Relaxed crystal structures

Bi2Te3 (C2/m), relaxed in rev-vdW-DF2:
{"group": "C2/m", "cell": {"a": 15.74, "b": 4.352, "c": 9.975, "beta": 94.11}, "sites": [["Bi", "4i", 0.0232, 0, 0.2899], ["Bi", "4i", 0.2291, 0, 0.7006], ["Te", "4i", 0.1744, 0, 0.1262], ["Te", "4i", 0.3647, 0, 0.5048], ["Te", "4i", 0.4284, 0, 0.1313]]}

Sn5Te6 (R-3m), relaxed in rev-vdW-DF2:
{"group": "R-3m", "cell": {"a": 4.365, "c": 64.434}, "sites": [["Sn", "3a", 0, 0, 0], ["Sn", "6c", 0, 0, 0.2737], ["Sn", "6c", 0, 0, 0.4537], ["Te", "6c", 0, 0, 0.0868], ["Te", "6c", 0, 0, 0.1878], ["Te", "6c", 0, 0, 0.3622]]}

AsTe2 (P-3m1), relaxed in rev-vdW-DF2:
{"group": "P-3m1", "cell": {"a": 4.113, "c": 35.378}, "sites": [["Te", "1a", 0, 0, 0], ["Te", "2d", "1/3", "2/3", 0.0543], ["Te", "2d", "2/3", "1/3", 0.1305], ["As", "2c", 0, 0, 0.1758], ["Te", "2d", "1/3", "2/3", 0.2278], ["As", "2d", "2/3", "1/3", 0.2797], ["Te", "2c", 0, 0, 0.3249], ["Te", "2d", "1/3", "2/3", 0.4029], ["As", "2d", "2/3", "1/3", 0.448], ["Te", "1b", 0, 0, 0.5]]}

Ge5Te6 (R-3m), relaxed in rev-vdW-DF2:
{"group": "R-3m", "cell": {"a": 4.099, "c": 62.144}, "sites": [["Ge", "3a", 0, 0, 0], ["Ge", "6c", 0, 0, 0.2745], ["Ge", "6c", 0, 0, 0.4524], ["Te", "6c", 0, 0, 0.0847], ["Te", "6c", 0, 0, 0.1899], ["Te", "6c", 0, 0, 0.3613]]}

GeTe3 (Pmm2), relaxed in rev-vdW-DF2:
{"group": "Pmm2", "cell": {"a": 4.285, "b": 6.248, "c": 4.559}, "sites": [["Ge", "1a", 0, 0, 0], ["Te", "1b", 0, 0.5, 0.0337], ["Te", "1c", 0.5, 0, 0.5792], ["Te", "1d", 0.5, 0.5, 0.5401]]}

GeTe3 (P3m1), relaxed in rev-vdW-DF2:
{"group": "P3m1", "cell": {"a": 4.216, "c": 23.39}, "sites": [["Te", "1a", 0, 0, 0], ["Ge", "1b", "1/3", "2/3", 0.0626], ["Te", "1c", "2/3", "1/3", 0.1494], ["Te", "1a", 0, 0, 0.2305], ["Te", "1b", "1/3", "2/3", 0.3108], ["Te", "1c", "2/3", "1/3", 0.4219], ["Ge", "1a", 0, 0, 0.4855], ["Te", "1b", "1/3", "2/3", 0.5704], ["Te", "1c", "2/3", "1/3", 0.6523], ["Te", "1a", 0, 0, 0.7333], ["Ge", "1b", "1/3", "2/3", 0.8199], ["Te", "1c", "2/3", "1/3", 0.8825]]}

Te (P3121), no spin, relaxed in rev-vdW-DF2:
{"group": "P3_121", "cell": {"a": 4.396, "c": 6.003}, "sites": [["Te", "3a", 0.2798, 0, "1/3"]]}

Bi2Te3 (R-3m), no spin, relaxed in rev-vdW-DF2:
{"group": "R-3m", "cell": {"a": 4.421, "c": 30.919}, "sites": [["Bi", "6c", 0, 0, 0.3995], ["Te", "3a", 0, 0, 0], ["Te", "6c", 0, 0, 0.2111]]}
